Relaxed structures: P-3m1 PtSe2(0001) on F-43m BeTe(110)

13 cells of PtSe2(0001) on 7 of BeTe(110), with [5-4-10] along [1-11]; the film is strained by +1.8% and −1.1% in the plane and −0.4% along its normal. The learned potential PET-MAD placed the film on the substrate, for up to three pairs of terminations. DFT then relaxed up to 6 Å on each side of the interface, with the rest of the substrate held and the rest of the film rigid, and the same atoms of each slab alone.

The interface (70 Be, 39 Pt, 78 Se and 70 Te atoms), relaxed in r2SCAN+rVV10:
257
Lattice="-7.983 5.6448 0 -11.9745 -11.2897 0 0 0 48" pbc="T T F"
Te -11.969 -9.989 6.725
Te -15.961 -4.344 6.725
Te -11.969 -4.344 6.725
Te -7.978 -4.344 6.725
Te -11.969 1.301 6.725
Te -7.978 1.301 6.725
Te -3.986 1.301 6.725
Be -13.965 -8.877 7.366
Be -9.974 -8.877 7.366
Be -13.965 -3.232 7.366
Be -9.974 -3.232 7.366
Be -5.982 -3.232 7.366
Be -9.974 2.413 7.366
Be -5.982 2.413 7.366
Be -11.972 -11.277 8.807
Be -15.964 -5.632 8.807
Be -11.972 -5.632 8.807
Be -7.981 -5.632 8.807
Be -11.972 0.013 8.807
Be -7.981 0.013 8.807
Be -3.989 0.013 8.807
Te -17.959 -7.053 8.889
Te -13.968 -7.053 8.889
Te -9.976 -7.053 8.889
Te -13.968 -1.408 8.889
Te -9.976 -1.408 8.889
Te -5.985 -1.408 8.889
Te -1.993 -1.408 8.889
Te -11.973 -9.89 10.854
Be -13.968 -8.478 10.88
Be -9.977 -8.478 10.88
Te -15.964 -4.246 10.854
Te -11.973 -4.246 10.854
Te -7.981 -4.246 10.854
Be -13.968 -2.833 10.88
Be -9.977 -2.833 10.88
Be -5.985 -2.833 10.88
Te -11.973 1.399 10.854
Te -7.981 1.399 10.854
Te -3.99 1.399 10.854
Be -9.977 2.812 10.88
Be -5.985 2.812 10.88
Te -13.97 -7.056 12.85
Te -9.979 -7.056 12.85
Be -15.966 -5.645 12.85
Be -11.975 -5.645 12.85
Be -7.983 -5.645 12.85
Te -13.97 -1.411 12.85
Te -9.979 -1.411 12.85
Te -5.987 -1.411 12.85
Te -1.996 -1.411 12.85
Be -11.975 0 12.85
Be -7.983 0 12.85
Be -3.992 0 12.85
Be 0 0 12.85
Te -5.987 4.234 12.85
Te -11.975 -9.879 14.846
Be -13.97 -8.467 14.846
Be -9.979 -8.467 14.846
Te -15.966 -4.234 14.846
Te -11.975 -4.234 14.846
Te -7.983 -4.234 14.846
Be -13.97 -2.822 14.846
Be -9.979 -2.822 14.846
Be -5.987 -2.822 14.846
Te -11.975 1.411 14.846
Te -7.983 1.411 14.846
Te -3.992 1.411 14.846
Be -9.979 2.822 14.846
Be -5.987 2.822 14.846
Te -13.97 -7.056 16.842
Te -9.979 -7.056 16.842
Be -15.966 -5.645 16.842
Be -11.975 -5.645 16.842
Be -7.983 -5.645 16.842
Te -13.97 -1.411 16.842
Te -9.979 -1.411 16.842
Te -5.987 -1.411 16.842
Te -1.996 -1.411 16.842
Be -11.975 0 16.842
Be -7.983 0 16.842
Be -3.992 0 16.842
Be 0 0 16.842
Te -5.987 4.234 16.842
Te -11.975 -9.879 18.837
Be -13.97 -8.467 18.837
Be -9.979 -8.467 18.837
Te -15.966 -4.234 18.837
Te -11.975 -4.234 18.837
Te -7.983 -4.234 18.837
Be -13.97 -2.822 18.837
Be -9.979 -2.822 18.837
Be -5.987 -2.822 18.837
Te -11.975 1.411 18.837
Te -7.983 1.411 18.837
Te -3.992 1.411 18.837
Be -9.979 2.822 18.837
Be -5.987 2.822 18.837
Te -13.974 -7.068 20.837
Te -9.982 -7.067 20.834
Be -15.968 -5.652 20.815
Be -11.978 -5.654 20.811
Be -7.986 -5.655 20.808
Te -13.972 -1.42 20.831
Te -9.979 -1.417 20.829
Te -5.986 -1.416 20.832
Te -1.995 -1.418 20.835
Be -11.977 -0.008 20.809
Be -7.983 -0.005 20.812
Be -3.991 -0.004 20.816
Te -5.989 4.223 20.838
Be -7.982 5.64 20.817
Te -11.977 -9.868 22.82
Te -15.964 -4.219 22.81
Te -11.972 -4.218 22.799
Te -7.983 -4.219 22.795
Te -11.977 1.422 22.8
Te -7.988 1.418 22.812
Te -3.996 1.417 22.821
Be -13.973 -8.459 22.871
Be -9.978 -8.456 22.868
Be -13.968 -2.809 22.86
Be -9.98 -2.811 22.852
Be -5.992 -2.814 22.853
Be -9.986 2.828 22.86
Be -5.993 2.828 22.868
Be -11.957 -6.011 24.342
Be -7.965 -6.014 24.334
Be -11.967 -0.38 24.333
Be -7.988 -0.39 24.344
Be -15.961 -6.017 24.353
Be -4.005 -0.392 24.358
Be -7.992 5.262 24.36
Te -13.953 -7.141 24.933
Te -9.957 -7.14 24.931
Te -13.957 -1.506 24.93
Te -9.982 -1.523 24.932
Te -6.002 -1.534 24.938
Te -2.007 -1.528 24.939
Te -5.986 4.135 24.937
Se -9.751 -4.693 28.142
Se -6.06 -4.269 28.125
Se -10.352 1.803 28.131
Se -14.974 -8.615 28.183
Se -11.301 -8.174 28.19
Se -17.109 -5.535 28.186
Se -13.434 -5.114 28.168
Se -15.599 -2.087 28.179
Se -11.899 -1.643 28.167
Se -8.195 -1.197 28.166
Se -4.501 -0.753 28.176
Se -0.822 -0.318 28.187
Se -6.671 2.236 28.158
Pt -8.017 -3.377 29.438
Pt -4.331 -2.947 29.43
Pt -8.634 3.131 29.446
Pt -11.089 -10.317 29.505
Pt -16.931 -7.719 29.468
Pt -13.252 -7.281 29.478
Pt -9.567 -6.846 29.471
Pt -15.39 -4.236 29.49
Pt -11.704 -3.804 29.462
Pt -13.859 -0.769 29.46
Pt -10.166 -0.338 29.461
Pt -6.477 0.096 29.479
Pt -2.795 0.534 29.499
Se -7.84 -5.526 30.736
Se -9.968 -2.503 30.74
Se -6.286 -2.084 30.733
Se -2.612 -1.653 30.742
Se -12.133 0.549 30.729
Se -8.446 0.98 30.741
Se -13.048 -9.43 30.78
Se -15.216 -6.405 30.763
Se -11.53 -5.96 30.753
Se -17.344 -3.349 30.776
Se -13.655 -2.921 30.757
Se -4.76 1.418 30.765
Se -6.921 4.435 30.757
Se -15.045 -8.543 33.428
Se -11.36 -8.109 33.428
Se -17.194 -5.504 33.428
Se -13.51 -5.069 33.428
Se -9.825 -4.635 33.428
Se -6.141 -4.201 33.428
Se -15.659 -2.03 33.428
Se -11.975 -1.596 33.428
Se -8.29 -1.162 33.428
Se -4.606 -0.727 33.428
Se -0.921 -0.293 33.428
Se -10.439 1.878 33.428
Se -6.755 2.312 33.428
Pt -11.168 -10.274 34.726
Pt -17.001 -7.668 34.726
Pt -13.317 -7.234 34.726
Pt -9.633 -6.8 34.726
Pt -15.466 -4.194 34.726
Pt -11.782 -3.76 34.726
Pt -8.097 -3.326 34.726
Pt -4.413 -2.892 34.726
Pt -13.931 -0.721 34.726
Pt -10.247 -0.287 34.726
Pt -6.562 0.148 34.726
Pt -2.878 0.582 34.726
Pt -8.711 3.187 34.726
Se -13.127 -9.397 36.021
Se -15.276 -6.357 36.021
Se -11.592 -5.923 36.021
Se -7.907 -5.489 36.021
Se -17.425 -3.318 36.021
Se -13.741 -2.884 36.021
Se -10.056 -2.449 36.021
Se -6.372 -2.015 36.021
Se -2.687 -1.581 36.021
Se -12.206 0.59 36.021
Se -8.521 1.024 36.021
Se -4.837 1.459 36.021
Se -6.986 4.498 36.021
Se -15.119 -8.488 38.715
Se -11.434 -8.054 38.715
Se -17.268 -5.448 38.715
Se -13.583 -5.014 38.715
Se -9.899 -4.58 38.715
Se -6.215 -4.146 38.715
Se -15.733 -1.975 38.715
Se -12.048 -1.541 38.715
Se -8.364 -1.106 38.715
Se -4.679 -0.672 38.715
Se -0.995 -0.238 38.715
Se -10.513 1.933 38.715
Se -6.829 2.367 38.715
Pt -11.246 -10.216 39.996
Pt -17.08 -7.61 39.996
Pt -13.396 -7.176 39.996
Pt -9.711 -6.742 39.996
Pt -15.545 -4.137 39.996
Pt -11.86 -3.702 39.996
Pt -8.176 -3.268 39.996
Pt -4.491 -2.834 39.996
Pt -14.01 -0.663 39.996
Pt -10.325 -0.229 39.996
Pt -6.641 0.205 39.996
Pt -2.956 0.64 39.996
Pt -8.79 3.245 39.996
Se -13.207 -9.337 41.295
Se -9.522 -8.903 41.295
Se -15.356 -6.298 41.295
Se -11.671 -5.864 41.295
Se -7.987 -5.429 41.295
Se -13.821 -2.824 41.295
Se -10.136 -2.39 41.295
Se -6.452 -1.956 41.295
Se -2.767 -1.522 41.295
Se -12.285 0.65 41.295
Se -8.601 1.084 41.295
Se -4.916 1.518 41.295
Se -7.066 4.558 41.295

The strained slab of P-3m1 PtSe2(0001) alone (39 Pt and 78 Se atoms), relaxed in r2SCAN+rVV10:
117
Lattice="-7.983 5.6448 0 -11.9745 -11.2897 0 0 0 26.88" pbc="T T F"
Se -14.964 -8.591 6.869
Se -11.28 -8.157 6.869
Se -17.113 -5.552 6.869
Se -13.429 -5.118 6.869
Se -9.744 -4.683 6.869
Se -6.06 -4.249 6.869
Se -15.578 -2.078 6.869
Se -11.894 -1.644 6.869
Se -8.209 -1.21 6.869
Se -4.525 -0.776 6.869
Se -0.84 -0.341 6.869
Se -10.358 1.83 6.869
Se -6.674 2.264 6.869
Pt -11.091 -10.319 8.17
Pt -16.925 -7.713 8.17
Pt -13.24 -7.279 8.17
Pt -9.556 -6.845 8.17
Pt -15.389 -4.24 8.17
Pt -11.705 -3.805 8.17
Pt -8.02 -3.371 8.17
Pt -4.336 -2.937 8.17
Pt -13.854 -0.766 8.17
Pt -10.17 -0.332 8.17
Pt -6.485 0.103 8.17
Pt -2.801 0.537 8.17
Pt -8.634 3.142 8.17
Se -13.052 -9.441 9.45
Se -15.201 -6.402 9.45
Se -11.517 -5.967 9.45
Se -7.832 -5.533 9.45
Se -17.35 -3.362 9.45
Se -13.666 -2.928 9.45
Se -9.982 -2.494 9.45
Se -6.297 -2.059 9.45
Se -2.612 -1.625 9.45
Se -12.131 0.546 9.45
Se -8.446 0.98 9.45
Se -4.762 1.414 9.45
Se -6.911 4.454 9.45
Se -15.042 -8.534 12.144
Se -11.358 -8.1 12.144
Se -17.191 -5.495 12.144
Se -13.507 -5.06 12.144
Se -9.823 -4.626 12.144
Se -6.138 -4.192 12.144
Se -15.656 -2.021 12.144
Se -11.972 -1.587 12.144
Se -8.287 -1.152 12.144
Se -4.603 -0.718 12.144
Se -0.918 -0.284 12.144
Se -10.437 1.887 12.144
Se -6.752 2.321 12.144
Pt -11.165 -10.264 13.441
Pt -16.999 -7.659 13.441
Pt -13.314 -7.225 13.441
Pt -9.63 -6.791 13.441
Pt -15.463 -4.185 13.441
Pt -11.779 -3.751 13.441
Pt -8.095 -3.317 13.441
Pt -4.41 -2.883 13.441
Pt -13.928 -0.712 13.441
Pt -10.244 -0.277 13.441
Pt -6.559 0.157 13.441
Pt -2.875 0.591 13.441
Pt -8.709 3.196 13.441
Se -13.124 -9.388 14.736
Se -15.273 -6.348 14.736
Se -11.589 -5.914 14.736
Se -7.904 -5.48 14.736
Se -17.422 -3.309 14.736
Se -13.738 -2.875 14.736
Se -10.054 -2.44 14.736
Se -6.369 -2.006 14.736
Se -2.685 -1.572 14.736
Se -12.203 0.599 14.736
Se -8.518 1.033 14.736
Se -4.834 1.468 14.736
Se -6.983 4.507 14.736
Se -15.116 -8.479 17.431
Se -11.431 -8.045 17.431
Se -17.265 -5.439 17.431
Se -13.581 -5.005 17.431
Se -9.896 -4.571 17.431
Se -6.212 -4.137 17.431
Se -15.73 -1.966 17.431
Se -12.046 -1.531 17.431
Se -8.361 -1.097 17.431
Se -4.677 -0.663 17.431
Se -0.992 -0.229 17.431
Se -10.51 1.942 17.431
Se -6.826 2.377 17.431
Pt -11.243 -10.207 18.711
Pt -17.077 -7.601 18.711
Pt -13.393 -7.167 18.711
Pt -9.708 -6.733 18.711
Pt -15.542 -4.128 18.711
Pt -11.858 -3.693 18.711
Pt -8.173 -3.259 18.711
Pt -4.489 -2.825 18.711
Pt -14.007 -0.654 18.711
Pt -10.322 -0.22 18.711
Pt -6.638 0.215 18.711
Pt -2.954 0.649 18.711
Pt -8.787 3.254 18.711
Se -13.204 -9.328 20.011
Se -9.519 -8.894 20.011
Se -15.353 -6.289 20.011
Se -11.669 -5.854 20.011
Se -7.984 -5.42 20.011
Se -13.818 -2.815 20.011
Se -10.133 -2.381 20.011
Se -6.449 -1.947 20.011
Se -2.765 -1.512 20.011
Se -12.283 0.659 20.011
Se -8.598 1.093 20.011
Se -4.914 1.527 20.011
Se -7.063 4.567 20.011
